Relaxed structures: amorphous Sb33Ga15Te44Se8

A learned potential made each cell by melting and quenching, and DFT then relaxed it at 0 K.

A cell of the glass, with its volume free (15 Ga, 33 Sb, 8 Se and 44 Te atoms), relaxed in r2SCAN+rVV10:
100
Lattice="14.9317 0 0 0 14.9317 0 0 0 14.9317" pbc="T T T"
Te 12.787 1.613 0.13
Sb 1.455 3.808 0.05
Te 7.377 13.066 0.498
Sb 5.556 4.845 0.634
Ga 14.68 7.13 0.763
Sb 9.348 0.157 0.948
Te 9.979 5.605 0.929
Sb 9.593 9.764 1.05
Te 7.083 8.529 1.18
Sb 1.773 1.289 1.549
Sb 6.268 2.243 1.664
Te 2.164 8.087 1.732
Te 13.248 9.132 1.664
Te 3.857 12.438 1.799
Te 14.197 4.829 1.87
Sb 3.109 4.896 2.281
Te 12.524 14.434 2.333
Sb 1.047 12.687 2.391
Sb 7.595 6.013 2.49
Sb 10.837 3.504 2.712
Sb 10.927 7.901 2.806
Ga 1.329 10.237 3.392
Te 3.437 2.338 3.698
Sb 8.205 11.507 3.895
Te 12.666 11.894 3.999
Sb 14.864 1.457 4.144
Te 8.468 3.281 4.294
Te 3.826 9.75 4.494
Te 8.7 14.182 4.649
Sb 12.106 0.915 4.83
Te 12.015 5.066 4.763
Te 4.602 13.899 4.84
Te 0.77 6.689 4.872
Sb 14.238 9.326 4.892
Te 10.536 10.162 4.951
Sb 0.995 13.88 5.08
Te 8.341 7.557 5.439
Te 4.57 5.672 5.471
Ga 9.609 5.232 5.73
Sb 1.493 3.116 5.985
Sb 13.156 13.598 6.386
Sb 2.93 7.765 6.455
Te 7.102 10.842 6.501
Sb 4.351 11.709 6.525
Se 6.048 2.446 6.568
Ga 4.679 0.477 6.982
Ga 14.312 6.091 7.06
Ga 8.254 13.261 7.064
Se 0.456 10.21 7.156
Te 12.205 7.6 7.46
Se 9.768 1.567 7.563
Se 13.984 3.769 7.595
Te 2.303 1.17 7.903
Sb 5.494 4.749 8.045
Ga 8.25 7.469 8.053
Te 10.564 12.528 8.053
Se 8.939 5.107 8.186
Ga 7.539 1.696 8.403
Ga 14.208 8.776 8.707
Te 6.358 14.216 8.734
Te 5.714 7.764 8.755
Te 13.472 0.589 8.878
Se 0.752 6.759 9.059
Sb 1.679 12.297 9.426
Sb 10.779 0.118 9.494
Sb 3.065 4.081 9.575
Te 9.469 9.24 9.664
Ga 14.283 4.778 9.791
Sb 6.972 10.769 10.238
Sb 13.799 12.532 10.258
Ga 9.98 4.943 10.372
Te 2.581 9.819 10.435
Te 7.058 2.932 10.623
Sb 4.452 1.881 10.808
Te 12.218 6.246 10.757
Te 13.363 9.779 10.986
Ga 6.062 6.905 11.227
Te 8.671 12.61 11.546
Te 10.558 2.733 11.579
Se 14.763 3.301 11.582
Te 2.551 14.004 11.588
Te 3.714 5.945 11.773
Se 8.267 5.951 11.936
Ga 9.027 8.248 12.118
Ga 0.727 9.236 12.228
Sb 4.649 12.233 12.197
Te 6.578 9.231 12.628
Sb 12.673 4.162 12.884
Sb 14.481 13.423 12.978
Sb 6.697 14.165 12.951
Te 0.269 6.831 13.163
Sb 4.051 3.211 13.34
Sb 11.061 14.84 13.571
Te 10.948 8.655 13.733
Te 0.753 11.115 14.095
Te 12.114 12.337 14.18
Te 3.638 8.683 14.365
Ga 3.416 11.314 14.416
Te 8.143 2.324 14.52
Te 4.299 0.804 14.93

A cell of the glass, with its volume free (15 Ga, 33 Sb, 8 Se and 44 Te atoms), relaxed in r2SCAN+rVV10:
100
Lattice="15.0338 0 0 0 15.0338 0 0 0 15.0338" pbc="T T T"
Sb 1.394 3.595 0.138
Sb 11.024 0.623 0.218
Te 8.209 6.371 0.199
Te 0.572 7.057 0.287
Te 7.483 10.429 0.344
Sb 8.846 13.883 0.67
Sb 11.137 11.247 0.846
Sb 6.633 0.695 0.997
Te 5.055 13.382 0.98
Sb 1.65 13.785 1.006
Ga 10.45 7.384 1.107
Te 11.9 5.232 1.649
Sb 14.822 9.546 1.585
Te 4.932 4.476 2.248
Sb 3.337 7.742 2.227
Ga 14.354 5.897 2.295
Sb 2.461 10.496 2.443
Te 8.614 2.877 2.596
Te 13.108 12.139 2.671
Te 12.346 0.932 2.855
Te 0.661 3.732 2.859
Sb 7.387 5.789 2.868
Te 9.95 9.303 2.896
Te 6.034 8.476 3.013
Ga 4.354 13.904 3.494
Te 1.938 14.954 3.576
Te 8.864 13.148 3.76
Sb 11.074 3.237 4.005
Te 14.372 7.916 4.044
Ga 11.401 13.727 3.965
Te 5.8 0.956 4.493
Ga 11.821 8.396 4.456
Te 5.181 11.767 4.747
Ga 4.252 4.753 4.776
Te 2.855 6.984 5.256
Te 10.691 6.237 5.471
Ga 7.929 14.854 5.549
Te 2.624 2.856 5.796
Sb 5.491 7.856 5.846
Se 6.276 5.347 5.983
Te 0.861 11.583 6.098
Te 9.366 1.945 6.193
Se 13.421 2.029 6.249
Se 12.008 13.556 6.32
Se 12.061 9.89 6.453
Ga 3.424 11.682 6.632
Sb 0.731 14.374 6.68
Ga 4.451 1.203 6.753
Ga 11.549 0.792 7.12
Sb 9.979 11.662 7.107
Ga 10.72 8.02 7.298
Te 7.272 13.496 7.749
Te 3.331 14.116 7.88
Te 0.472 8.267 7.951
Te 8.35 9.012 7.95
Sb 13.655 3.772 8.183
Sb 1.536 4.185 8.244
Se 4.397 10.089 8.172
Te 5.92 2.637 8.435
Ga 2.772 8.573 9.061
Te 14.408 13.968 9.223
Sb 10.272 4.932 9.443
Te 4.089 6.253 9.474
Se 1.953 2.02 9.573
Te 11.889 7.367 9.596
Sb 14.187 10.138 9.598
Te 11.107 0.787 9.666
Sb 7.385 0.511 9.761
Te 10.732 11.789 9.837
Sb 1.367 12.016 9.771
Ga 10.018 9.287 10.024
Sb 13.571 1.946 10.456
Ga 4.178 2.205 10.494
Sb 6.691 7.709 10.781
Te 0.213 5.553 10.929
Te 7.914 5.038 10.962
Te 5.106 14.88 11.289
Se 2.522 9.203 11.419
Te 6.084 10.995 11.591
Te 11.548 3.767 11.721
Sb 0.001 8.818 11.994
Sb 3.044 6.204 12.094
Te 9.134 8.376 12.294
Sb 2.308 12.553 12.485
Sb 1.242 0.178 12.551
Te 4.396 3.688 12.612
Te 9.137 14.644 12.806
Sb 8.591 11.148 12.892
Sb 13.415 5.568 13.09
Se 5.582 7.226 13.119
Sb 7.345 1.754 13.419
Te 12.918 12.664 13.415
Ga 5.617 9.6 13.789
Sb 0.195 11.085 13.798
Te 13.896 2.942 14.152
Te 12.008 8.884 14.555
Sb 14.363 14.84 14.669
Sb 2.868 1.06 14.794
Te 3.2 9.591 14.836
Sb 9.544 3.128 14.954

A cell of the glass, with its volume free (15 Ga, 33 Sb, 8 Se and 44 Te atoms), relaxed in r2SCAN+rVV10:
100
Lattice="14.9097 0 0 0 14.9097 0 0 0 14.9097" pbc="T T T"
Ga 2.092 10.682 0.022
Sb 14.564 2.852 0.303
Te 14.607 9.81 0.346
Sb 4.253 3.695 0.477
Sb 8.16 9.249 0.865
Te 7.584 12.202 0.945
Sb 0.295 0.119 1.194
Te 3.626 1.144 1.579
Te 8.89 6.158 1.638
Ga 11.527 5.716 1.708
Te 4.005 10.989 1.803
Te 12.67 13.897 1.892
Te 11.694 3.031 2.022
Te 10.771 9.995 2.014
Sb 3.97 7.795 2.173
Te 7.334 2.685 2.833
Te 0.882 4.376 2.902
Sb 14.226 9.918 3.102
Ga 2.279 2.236 3.565
Te 4.372 5.252 3.617
Ga 13.791 2.921 3.762
Te 12.622 6.827 3.821
Ga 9.801 11.552 3.914
Se 0.546 12.064 3.852
Te 0.224 0.618 4.045
Te 1.688 8.225 3.963
Ga 2.499 10.741 3.979
Sb 6.138 7.517 4.076
Te 9.851 14.099 4.106
Sb 9.752 2.613 4.349
Te 5.837 13.832 4.419
Sb 9.817 8.317 4.502
Te 7.563 10.381 4.667
Ga 6.188 1.551 4.844
Se 9.483 4.923 5.474
Te 3.755 2.103 5.784
Ga 11.857 5.241 5.785
Sb 3.344 13.956 5.788
Se 12.719 2.986 5.89
Te 11.376 10.339 5.852
Se 3.92 11.08 5.881
Sb 3.995 6.862 6.011
Sb 8.072 13.557 6.309
Te 0.178 9.353 6.726
Te 7.858 1.474 6.941
Te 1.341 5.07 6.974
Te 12.974 13.219 7.031
Te 5.806 4.991 7.27
Te 8.912 7.598 7.4
Ga 2.445 10.342 7.674
Te 12.367 6.572 8.015
Sb 9.445 10.294 8.029
Sb 14.043 3.667 8.511
Sb 0.229 7.095 8.507
Te 5.922 12.215 8.504
Te 0.78 1.318 8.736
Sb 3.768 14.005 8.67
Sb 13.999 11.357 8.856
Ga 13.408 0.064 8.975
Sb 3.989 3.578 9.044
Te 3.895 8.624 9.017
Te 11.523 1.937 9.138
Se 1.84 12.19 9.095
Sb 8.845 4.485 9.313
Te 9.63 13.654 9.473
Sb 5.863 1.355 9.563
Sb 6.765 6.51 9.641
Te 11.521 9.88 9.978
Ga 7.582 12.485 10.542
Ga 11.287 12.367 11.001
Te 13.725 13.319 11.045
Te 10.581 5.794 11.147
Sb 2.339 7.368 11.134
Sb 7.811 2.654 11.277
Te 14.652 4.623 11.261
Te 4.778 5.13 11.277
Te 7.464 9.98 11.319
Te 14.903 9.098 11.68
Sb 10.385 1.377 11.786
Te 4.002 1.271 11.873
Sb 4.521 11.21 11.964
Se 7.043 14.006 12.37
Sb 7.958 6.695 12.524
Ga 14.238 6.771 12.777
Te 13.552 1.007 13.071
Te 2.174 12.549 13.121
Sb 11.083 3.883 13.183
Sb 9.509 9.038 13.201
Sb 3.536 8.886 13.307
Se 10.888 12.382 13.423
Sb 1.966 3.64 13.56
Sb 5.969 2.03 13.752
Ga 8.814 13.529 13.988
Sb 5.228 12.898 14.185
Sb 8.39 4.447 14.286
Te 12.042 7.019 14.311
Te 1.397 6.305 14.399
Te 5.669 7.324 14.367
Ga 11.808 14.539 14.481
Se 9.641 0.754 14.721

A cell of the glass, with its volume free (15 Ga, 33 Sb, 8 Se and 44 Te atoms), relaxed in r2SCAN+rVV10:
100
Lattice="14.9588 0 0 0 14.9588 0 0 0 14.9588" pbc="T T T"
Te 14.141 0.849 0.198
Ga 13.809 13.016 0.189
Te 13.055 10.397 0.266
Ga 5.394 6.568 0.605
Te 3.15 7.923 0.557
Se 4.087 0.677 0.941
Te 14.254 7.265 0.87
Sb 6.811 0.862 1.001
Ga 10.774 13.924 1.054
Te 10.042 1.453 1.336
Te 8.853 12.091 1.32
Ga 1.475 5.975 1.41
Sb 9.105 6.515 1.561
Te 6.971 8.458 1.771
Ga 3.183 2.751 1.856
Te 5.5 4.261 1.852
Te 4.491 12.075 2.165
Te 10.863 8.39 2.607
Te 12.706 13.062 2.703
Te 1.339 10.082 2.76
Sb 2.353 13.919 3.014
Ga 12.968 6.939 3.228
Te 12.887 4.329 3.424
Sb 12.646 0.847 3.679
Te 9.193 4.747 3.746
Se 1.943 5.945 3.825
Te 1.89 2.174 4.087
Sb 6.345 13.211 4.085
Ga 6.622 4.548 4.247
Sb 9.84 0.55 4.3
Ga 0.279 4.219 4.536
Ga 1.138 8.179 4.545
Sb 5.165 10.519 4.469
Sb 0.838 12.009 4.725
Se 6.113 2.318 4.906
Te 4.118 14.44 5.282
Te 13.673 8.265 5.403
Te 9.281 9.834 5.38
Se 5.885 6.441 5.51
Te 10.151 12.64 5.512
Te 13.707 0.329 6.189
Sb 3.274 11.638 6.276
Te 10.044 2.285 6.461
Te 10.157 6.442 6.528
Te 2.974 8.594 6.487
Ga 7.455 2.097 6.825
Se 14.378 4.263 6.79
Sb 7.034 10.079 7.004
Ga 7.642 6.194 7.074
Ga 12.039 13.577 7.21
Se 3.405 3.629 7.363
Te 6.555 14.664 7.77
Te 2.014 14.561 8.069
Ga 1.218 4.171 8.237
Sb 0.794 8.822 8.335
Te 10.925 10.238 8.34
Sb 8.419 12.446 8.312
Te 13.958 12.154 8.475
Te 7.189 4.068 8.671
Se 7.442 8.057 8.8
Sb 4.548 5.445 8.88
Sb 10.073 7.687 9.119
Sb 14.579 0.176 9.523
Sb 4.012 12.817 9.452
Te 10.863 14.151 9.602
Te 1.542 6.451 9.703
Sb 3.637 1.784 9.753
Sb 9.721 1.721 10.112
Sb 2.404 10.375 10.317
Te 1.022 2.599 10.539
Te 12.08 4.548 10.603
Sb 12.305 11.281 10.63
Te 6.871 11.577 10.608
Te 13.712 8.818 10.912
Sb 7.014 0.858 11.014
Te 4.253 4.217 11.393
Sb 4.405 8.5 11.403
Sb 9.62 5.544 11.658
Te 0.113 13.554 11.778
Te 4.083 14.519 11.769
Sb 8.304 13.527 12.147
Sb 13.587 6.03 12.592
Sb 0.735 9.859 12.681
Sb 12.989 2.126 12.848
Sb 2.201 7.266 12.864
Te 9.492 9.469 12.876
Sb 10.261 1.182 13.013
Te 6.538 6.532 13.181
Te 5.055 10.448 13.369
Sb 6.417 2.377 13.493
Sb 1.596 0.207 13.599
Se 11.576 13.393 13.745
Te 8.966 3.65 13.752
Sb 11.104 6.855 13.817
Ga 7.131 8.939 14.044
Ga 10.711 11.147 14.478
Sb 6.794 13.232 14.598
Te 12.798 4.285 14.701
Te 1.883 3.899 14.902
Te 1.556 12.662 14.919

A cell of the glass, with its volume free (15 Ga, 33 Sb, 8 Se and 44 Te atoms), relaxed in r2SCAN+rVV10:
100
Lattice="14.9318 0 0 0 14.9318 0 0 0 14.9318" pbc="T T T"
Sb 1.347 4.913 0.326
Sb 12.648 1.351 0.537
Te 7.557 2.879 0.495
Sb 9.92 6.429 0.64
Te 0.487 2.053 1.012
Sb 6.416 11.1 1.089
Sb 12.628 13.475 1.216
Te 13.164 5.75 1.57
Sb 4.116 1.109 1.723
Te 0.403 13.041 1.781
Sb 5.229 3.795 1.906
Sb 6.46 8.34 1.972
Ga 2.282 9.786 2.236
Te 3.797 7.544 2.305
Te 6.549 14.752 2.441
Ga 9.97 9.767 2.48
Te 4.031 11.727 2.687
Te 12.61 10.025 2.759
Sb 9.757 0.548 3.197
Te 8.302 11.627 3.273
Te 12.609 0.739 3.402
Sb 9.597 3.438 3.386
Ga 12.373 7.415 3.465
Te 1.918 4.613 3.593
Te 9.689 7.342 3.555
Sb 14.008 4.294 3.884
Te 2.899 0.361 4.112
Se 0.942 9.127 4.185
Te 7.063 3.418 4.595
Sb 6.942 9.154 4.727
Sb 6.339 0.67 5.117
Ga 2.014 2.542 5.182
Se 5.957 6.578 5.294
Sb 3.263 7.455 5.309
Sb 4.347 10.347 5.251
Te 13.579 6.511 5.572
Te 11.022 3.608 5.836
Sb 9.02 14.787 5.863
Se 14.769 2.111 6.114
Ga 0.706 10.468 6.189
Te 1.394 13.007 6.277
Te 12.389 13.531 6.472
Te 3.968 3.299 6.781
Te 9.253 11.015 7.016
Te 5.498 12.682 6.973
Te 9.763 6.944 7.238
Te 13.304 9.559 7.218
Sb 9.164 2.292 7.473
Ga 7.076 6.539 7.474
Sb 3.305 5.827 7.879
Ga 14.514 13.924 8.04
Te 2.294 9.685 8.239
Ga 3.176 12.247 8.154
Se 6.418 8.696 8.526
Sb 11.692 11.688 8.473
Sb 0.138 1.568 8.636
Te 0.658 5.48 8.626
Sb 3.081 1.243 8.663
Ga 8.891 9.025 8.662
Sb 7.869 13.224 8.73
Sb 11.495 1.156 8.758
Te 11.449 5.678 9.117
Te 6.602 4.827 9.382
Ga 14.792 10.104 9.391
Te 6.366 0.799 9.597
Se 14.303 12.403 9.96
Ga 5.837 7.127 10.374
Te 2.828 13.41 10.485
Te 10.435 14.048 10.596
Se 10.097 9.439 10.667
Se 6.9 11.839 10.715
Sb 12.566 2.902 10.777
Ga 11.793 7.744 10.771
Te 3.484 2.828 10.92
Ga 1.877 4.904 10.85
Te 3.252 7.324 11.094
Ga 5.392 13.684 11.071
Te 14.222 8.502 11.334
Sb 9.093 5.371 11.92
Te 13.559 0.56 12.222
Sb 6.814 1.818 12.35
Te 7.064 8.218 12.43
Ga 9.196 0.629 12.461
Te 0.08 4.638 12.74
Te 10.495 2.971 12.76
Sb 1.615 11.284 12.879
Te 11.603 6.365 13.025
Sb 1.149 1.429 13.181
Sb 9.917 12.154 13.156
Te 4.383 10.747 13.295
Te 12.722 11.747 13.548
Te 5.346 14.645 13.509
Sb 4.453 7.933 13.62
Te 3.786 3.981 14.261
Sb 7.444 5.556 14.299
Sb 2.007 13.714 14.498
Se 9.648 14.339 14.519
Te 9.643 9.27 14.819
Sb 12.711 9.173 14.852
Te 0.967 9.264 14.92

A cell of the glass, with its volume free (15 Ga, 33 Sb, 8 Se and 44 Te atoms), relaxed in r2SCAN+rVV10:
100
Lattice="14.9591 0 0 0 14.9591 0 0 0 14.9591" pbc="T T T"
Te 10.649 2.321 0.022
Te 9.923 12.84 0.036
Te 4.135 4.635 0.465
Te 13.929 0.019 0.601
Ga 1.44 5.042 0.582
Ga 3.332 14.291 0.734
Ga 10.652 10.371 0.782
Sb 12.012 4.762 1.05
Ga 8.179 2.384 1.18
Sb 9.607 6.428 1.244
Se 1.194 7.351 1.387
Te 1.467 12.538 1.551
Te 13.205 10.342 1.665
Sb 7.75 13.539 1.809
Se 5.215 7.665 1.904
Sb 11.406 0.395 2.019
Sb 3.489 9.564 2.016
Te 0.599 3.012 2.079
Te 8.562 9.765 2.397
Se 4.5 0.373 2.554
Te 7.838 4.554 2.553
Se 8.537 0.751 2.997
Sb 3.416 2.659 3.234
Te 13.346 6.387 3.405
Te 5.157 11.402 3.45
Sb 11.182 4.422 3.767
Sb 9.769 7.726 3.935
Se 2.369 5.69 4.057
Te 12.524 1.936 4.194
Sb 1.549 9.759 4.243
Sb 8.369 11.893 4.355
Sb 2.415 12.566 4.545
Sb 0.197 4.366 4.637
Sb 12.21 9.179 4.577
Te 11.2 12.042 4.569
Te 5.947 6.514 5.129
Te 5.846 2.867 5.35
Te 1.876 1.809 5.534
Te 14.705 13.438 5.457
Ga 3.511 6.459 6.013
Ga 5.087 10.477 5.99
Sb 5.25 14.945 6.115
Te 2.918 8.983 6.558
Sb 9.589 2.538 6.789
Te 7.397 9.925 6.897
Ga 3.771 2.969 6.99
Te 7.896 14.264 6.964
Sb 11.588 4.63 7.106
Te 14.67 6.828 7.098
Sb 14.166 11.317 7.152
Te 3.727 12.43 7.211
Te 10.959 8.859 7.255
Sb 7.496 6.389 7.422
Te 12.27 14.837 7.689
Sb 11.35 11.808 7.788
Sb 7.214 3.529 8.052
Sb 13.812 3.057 8.289
Te 3.236 5.179 8.266
Te 4.047 0.895 8.578
Sb 6.508 12.555 8.927
Sb 13.465 8.677 9.074
Sb 10.145 1.045 9.181
Sb 10.291 6.213 9.161
Se 0.397 12.555 9.174
Sb 0.191 5.393 9.434
Sb 5.787 7.331 9.559
Ga 13.893 14.431 9.745
Te 0.722 1.218 10.537
Te 12.044 2.948 10.461
Te 8.101 8.838 10.459
Te 8.698 4.154 10.587
Sb 6.186 14.902 10.608
Te 11.964 10.933 10.675
Te 12.657 6.506 10.797
Te 4.37 10.958 10.828
Te 0.853 8.902 10.862
Ga 14.585 11.133 11.038
Ga 6.422 5.39 11.277
Te 8.246 12.801 11.315
Te 4.442 3.601 11.46
Ga 6.719 10.714 11.847
Te 12.204 14.373 11.841
Sb 3.844 13.617 11.859
Sb 13.808 1.755 12.595
Te 3.686 7.885 12.743
Se 0.462 12.487 12.89
Ga 3.133 5.359 12.967
Ga 8.521 8.218 13.009
Te 0.556 4.85 13.086
Te 7.336 5.942 13.719
Te 10.948 8.582 13.828
Te 2.392 1.04 13.975
Te 6.993 1.538 14.013
Ga 4.579 2.457 13.963
Se 7.031 9.856 14.119
Sb 13.02 12.753 14.142
Te 4.983 12.831 14.296
Sb 2.004 10.69 14.364
Ga 5.581 7.84 14.489
Sb 14.728 8.732 14.654
